Relaxed structures: P4/mmm FePt(100) on R-3m Bi2Te2S(0001)

6 cells of FePt(100) on 4 of Bi2Te2S(0001), with [001] along [10-10]; the film is strained by +4.1% and −0.5% in the plane and −2.0% along its normal. The learned potential PET-MAD placed the film on the substrate, for up to three pairs of terminations. DFT then relaxed up to 6 Å on each side of the interface, with the rest of the substrate held and the rest of the film rigid, and the same atoms of each slab alone.

The interface (24 Bi, 30 Fe, 30 Pt, 12 S and 24 Te atoms), relaxed in r2SCAN+rVV10:
120
Lattice="0 7.3771 0 -8.5184 0 0 0 0 56" pbc="T T F"
Te -8.512 0.003 6.994
Te -4.253 0.003 6.994
Te -6.383 3.692 6.994
Te -2.124 3.692 6.994
Bi -6.384 1.235 8.765
Bi -2.124 1.235 8.765
Bi -8.513 4.924 8.765
Bi -4.254 4.924 8.765
S -8.514 2.462 10.508
S -4.254 2.462 10.508
S -6.384 6.15 10.508
S -2.125 6.15 10.508
Bi -4.259 0 12.232
Bi 0 0 12.232
Bi -6.389 3.689 12.232
Bi -2.13 3.689 12.232
Te -6.389 1.23 14.009
Te -2.13 1.23 14.009
Te -4.259 4.918 14.009
Te 0 4.918 14.009
Te -4.259 2.459 17.189
Te 0 2.459 17.189
Te -6.389 6.148 17.189
Te -2.13 6.148 17.189
Bi -4.259 0 18.966
Bi 0 0 18.966
Bi -6.389 3.689 18.966
Bi -2.13 3.689 18.966
S -6.389 1.23 20.696
S -2.13 1.23 20.696
S -4.259 4.918 20.696
S 0 4.918 20.696
Bi -4.259 2.459 22.426
Bi 0 2.459 22.426
Bi -6.389 6.148 22.426
Bi -2.13 6.148 22.426
Te -4.259 0 24.203
Te 0 0 24.203
Te -6.389 3.689 24.203
Te -2.13 3.689 24.203
Te -6.389 1.23 27.382
Te -2.13 1.23 27.382
Te -4.259 4.918 27.382
Te 0 4.918 27.382
Bi -4.259 2.459 29.159
Bi 0 2.459 29.159
Bi -6.389 6.148 29.159
Bi -2.13 6.148 29.159
S -1.963 3.736 30.81
S -6.411 3.577 30.93
S -4.182 7.344 30.857
S -0.103 7.26 30.894
Bi -0.669 5.279 32.521
Bi -6.38 1.817 32.864
Bi -3.3 1.592 32.951
Bi -3.661 5.977 33.131
Te -7.752 3.313 35.058
Te -3.279 3.376 35.62
Te -5.724 7.03 35.635
Te -0.932 7.024 35.58
Fe -7.502 1.57 37.109
Fe -7.45 5.177 37.105
Fe -4.611 1.54 37.204
Fe -1.841 1.579 37.179
Fe -4.607 5.187 37.212
Fe -1.86 5.166 37.197
Pt -0.391 7.053 38.32
Pt -6.068 3.364 38.373
Pt -3.231 3.363 38.428
Pt -0.366 3.383 38.363
Pt -6.074 7.068 38.364
Pt -3.221 7.062 38.385
Fe -7.495 1.53 39.696
Fe -4.654 1.518 39.722
Fe -1.779 1.521 39.709
Fe -7.483 5.216 39.689
Fe -4.653 5.226 39.722
Fe -1.795 5.224 39.715
Pt -0.377 7.059 41.042
Pt -6.064 3.374 41.071
Pt -3.22 3.37 41.08
Pt -0.382 3.379 41.067
Pt -6.07 7.061 41.059
Pt -3.221 7.066 41.075
Fe -7.481 1.53 42.428
Fe -4.641 1.53 42.428
Fe -1.802 1.53 42.428
Fe -7.481 5.219 42.428
Fe -4.641 5.219 42.428
Fe -1.802 5.219 42.428
Pt -6.061 3.374 43.765
Pt -3.221 3.374 43.765
Pt -0.382 3.374 43.765
Pt -6.061 7.063 43.765
Pt -3.221 7.063 43.765
Pt -0.382 7.063 43.765
Fe -7.481 1.53 45.102
Fe -4.641 1.53 45.102
Fe -1.802 1.53 45.102
Fe -7.481 5.219 45.102
Fe -4.641 5.219 45.102
Fe -1.802 5.219 45.102
Pt -6.061 3.374 46.439
Pt -3.221 3.374 46.439
Pt -0.382 3.374 46.439
Pt -6.061 7.063 46.439
Pt -3.221 7.063 46.439
Pt -0.382 7.063 46.439
Fe -7.481 1.53 47.776
Fe -4.641 1.53 47.776
Fe -1.802 1.53 47.776
Fe -7.481 5.219 47.776
Fe -4.641 5.219 47.776
Fe -1.802 5.219 47.776
Pt -6.061 3.374 49.113
Pt -3.221 3.374 49.113
Pt -0.382 3.374 49.113
Pt -6.061 7.063 49.113
Pt -3.221 7.063 49.113
Pt -0.382 7.063 49.113

The strained slab of P4/mmm FePt(100) alone (30 Fe and 30 Pt atoms), relaxed in r2SCAN+rVV10:
60
Lattice="0 7.3771 0 -8.5184 0 0 0 0 25.6" pbc="T T F"
Fe -7.462 1.572 6.955
Fe -4.622 1.572 6.955
Fe -1.783 1.572 6.955
Fe -7.462 5.261 6.955
Fe -4.622 5.261 6.955
Fe -1.783 5.261 6.955
Pt -6.042 3.416 7.978
Pt -3.203 3.416 7.977
Pt -0.363 3.416 7.977
Pt -6.042 7.105 7.978
Pt -3.203 7.105 7.977
Pt -0.363 7.105 7.977
Fe -7.462 1.572 9.398
Fe -4.622 1.572 9.398
Fe -1.783 1.572 9.398
Fe -7.462 5.261 9.398
Fe -4.622 5.261 9.398
Fe -1.783 5.261 9.398
Pt -6.042 3.416 10.745
Pt -3.202 3.416 10.745
Pt -0.363 3.416 10.745
Pt -6.042 7.105 10.745
Pt -3.202 7.105 10.745
Pt -0.363 7.105 10.745
Fe -7.462 1.572 12.132
Fe -4.622 1.572 12.132
Fe -1.783 1.572 12.132
Fe -7.462 5.261 12.132
Fe -4.622 5.261 12.132
Fe -1.783 5.261 12.132
Pt -6.042 3.416 13.468
Pt -3.203 3.416 13.468
Pt -0.363 3.416 13.468
Pt -6.042 7.105 13.468
Pt -3.203 7.105 13.468
Pt -0.363 7.105 13.468
Fe -7.462 1.572 14.805
Fe -4.622 1.572 14.805
Fe -1.783 1.572 14.805
Fe -7.462 5.261 14.805
Fe -4.622 5.261 14.805
Fe -1.783 5.261 14.805
Pt -6.042 3.416 16.142
Pt -3.203 3.416 16.142
Pt -0.363 3.416 16.142
Pt -6.042 7.105 16.142
Pt -3.203 7.105 16.142
Pt -0.363 7.105 16.142
Fe -7.462 1.572 17.479
Fe -4.622 1.572 17.479
Fe -1.783 1.572 17.479
Fe -7.462 5.261 17.479
Fe -4.622 5.261 17.479
Fe -1.783 5.261 17.479
Pt -6.042 3.416 18.816
Pt -3.203 3.416 18.816
Pt -0.363 3.416 18.816
Pt -6.042 7.105 18.816
Pt -3.203 7.105 18.816
Pt -0.363 7.105 18.816

The interface (24 Bi, 30 Fe, 30 Pt, 12 S and 24 Te atoms), relaxed in r2SCAN+rVV10:
120
Lattice="0 7.3771 0 -8.5184 0 0 0 0 56" pbc="T T F"
Te -8.512 0.003 7.3
Te -4.253 0.003 7.3
Te -6.383 3.692 7.3
Te -2.124 3.692 7.3
Bi -6.384 1.235 9.072
Bi -2.124 1.235 9.072
Bi -8.513 4.924 9.072
Bi -4.254 4.924 9.072
S -8.514 2.462 10.815
S -4.254 2.462 10.815
S -6.384 6.15 10.815
S -2.125 6.15 10.815
Bi -4.259 0 12.539
Bi 0 0 12.539
Bi -6.389 3.689 12.539
Bi -2.13 3.689 12.539
Te -6.389 1.23 14.316
Te -2.13 1.23 14.316
Te -4.259 4.918 14.316
Te 0 4.918 14.316
Te -4.259 2.459 17.495
Te 0 2.459 17.495
Te -6.389 6.148 17.495
Te -2.13 6.148 17.495
Bi -4.259 0 19.272
Bi 0 0 19.272
Bi -6.389 3.689 19.272
Bi -2.13 3.689 19.272
S -6.389 1.23 21.002
S -2.13 1.23 21.002
S -4.259 4.918 21.002
S 0 4.918 21.002
Bi -4.259 2.459 22.733
Bi 0 2.459 22.733
Bi -6.389 6.148 22.733
Bi -2.13 6.148 22.733
Te -4.259 0 24.51
Te 0 0 24.51
Te -6.389 3.689 24.51
Te -2.13 3.689 24.51
Te -6.389 1.23 27.689
Te -2.13 1.23 27.689
Te -4.259 4.918 27.689
Te 0 4.918 27.689
Bi -4.259 2.459 29.466
Bi 0 2.459 29.466
Bi -6.389 6.148 29.466
Bi -2.13 6.148 29.466
S -2.103 3.648 31.174
S -4.284 7.323 31.177
S -0.027 0.028 31.282
S -6.367 3.712 31.27
Bi -6.345 1.344 32.864
Bi -0.036 5.04 32.852
Bi -2.266 1.343 32.988
Bi -4.146 5.021 32.985
Te -0.042 2.472 34.667
Te -6.351 6.163 34.687
Te -4.352 2.545 35.004
Te -2.057 6.229 34.96
Pt -6.013 0.538 36.717
Pt -3.172 0.674 36.724
Pt -0.313 0.767 36.739
Pt -0.312 4.189 36.723
Pt -6.013 4.421 36.734
Pt -3.145 4.357 36.727
Fe -7.56 6.175 38.049
Fe -7.288 2.486 38.086
Fe -4.674 2.496 38.104
Fe -1.794 2.498 38.097
Fe -4.545 6.188 38.052
Fe -1.629 6.184 38.068
Pt -6.004 0.585 39.412
Pt -3.162 0.625 39.411
Pt -0.323 0.682 39.42
Pt -0.321 4.299 39.414
Pt -6.001 4.399 39.418
Pt -3.166 4.355 39.412
Fe -7.391 2.491 40.784
Fe -4.594 2.49 40.759
Fe -1.761 2.491 40.793
Fe -7.453 6.18 40.805
Fe -4.569 6.18 40.823
Fe -1.727 6.178 40.785
Pt -6.003 0.646 42.11
Pt -3.163 0.646 42.11
Pt -0.324 0.646 42.11
Pt -6.003 4.334 42.11
Pt -3.163 4.334 42.11
Pt -0.324 4.334 42.11
Fe -7.422 2.49 43.447
Fe -4.583 2.49 43.447
Fe -1.743 2.49 43.447
Fe -7.422 6.179 43.447
Fe -4.583 6.179 43.447
Fe -1.743 6.179 43.447
Pt -6.003 0.646 44.783
Pt -3.163 0.646 44.783
Pt -0.324 0.646 44.783
Pt -6.003 4.334 44.783
Pt -3.163 4.334 44.783
Pt -0.324 4.334 44.783
Fe -7.422 2.49 46.12
Fe -4.583 2.49 46.12
Fe -1.743 2.49 46.12
Fe -7.422 6.179 46.12
Fe -4.583 6.179 46.12
Fe -1.743 6.179 46.12
Pt -6.003 0.646 47.457
Pt -3.163 0.646 47.457
Pt -0.324 0.646 47.457
Pt -6.003 4.334 47.457
Pt -3.163 4.334 47.457
Pt -0.324 4.334 47.457
Fe -7.422 2.49 48.794
Fe -4.583 2.49 48.794
Fe -1.743 2.49 48.794
Fe -7.422 6.179 48.794
Fe -4.583 6.179 48.794
Fe -1.743 6.179 48.794

The strained slab of P4/mmm FePt(100) alone (30 Fe and 30 Pt atoms), relaxed in r2SCAN+rVV10:
60
Lattice="0 7.3771 0 -8.5184 0 0 0 0 25.6" pbc="T T F"
Pt -6.003 0.636 6.808
Pt -3.163 0.636 6.808
Pt -0.324 0.636 6.808
Pt -6.003 4.325 6.808
Pt -3.163 4.325 6.808
Pt -0.324 4.325 6.808
Fe -7.423 2.481 8.049
Fe -4.583 2.481 8.049
Fe -1.744 2.481 8.049
Fe -7.423 6.169 8.049
Fe -4.583 6.169 8.049
Fe -1.744 6.169 8.049
Pt -6.005 0.636 9.451
Pt -3.165 0.636 9.451
Pt -0.326 0.636 9.451
Pt -6.005 4.325 9.451
Pt -3.165 4.325 9.451
Pt -0.326 4.325 9.451
Fe -7.426 2.481 10.796
Fe -4.587 2.481 10.796
Fe -1.748 2.481 10.796
Fe -7.426 6.169 10.796
Fe -4.587 6.169 10.796
Fe -1.748 6.169 10.796
Pt -6.009 0.636 12.132
Pt -3.169 0.636 12.132
Pt -0.33 0.636 12.132
Pt -6.009 4.325 12.132
Pt -3.169 4.325 12.132
Pt -0.33 4.325 12.132
Fe -7.428 2.481 13.468
Fe -4.589 2.481 13.468
Fe -1.749 2.481 13.468
Fe -7.428 6.169 13.468
Fe -4.589 6.169 13.468
Fe -1.749 6.169 13.468
Pt -6.009 0.636 14.805
Pt -3.169 0.636 14.805
Pt -0.33 0.636 14.805
Pt -6.009 4.325 14.805
Pt -3.169 4.325 14.805
Pt -0.33 4.325 14.805
Fe -7.428 2.481 16.142
Fe -4.589 2.481 16.142
Fe -1.749 2.481 16.142
Fe -7.428 6.169 16.142
Fe -4.589 6.169 16.142
Fe -1.749 6.169 16.142
Pt -6.009 0.636 17.479
Pt -3.169 0.636 17.479
Pt -0.33 0.636 17.479
Pt -6.009 4.325 17.479
Pt -3.169 4.325 17.479
Pt -0.33 4.325 17.479
Fe -7.428 2.481 18.816
Fe -4.589 2.481 18.816
Fe -1.749 2.481 18.816
Fe -7.428 6.169 18.816
Fe -4.589 6.169 18.816
Fe -1.749 6.169 18.816
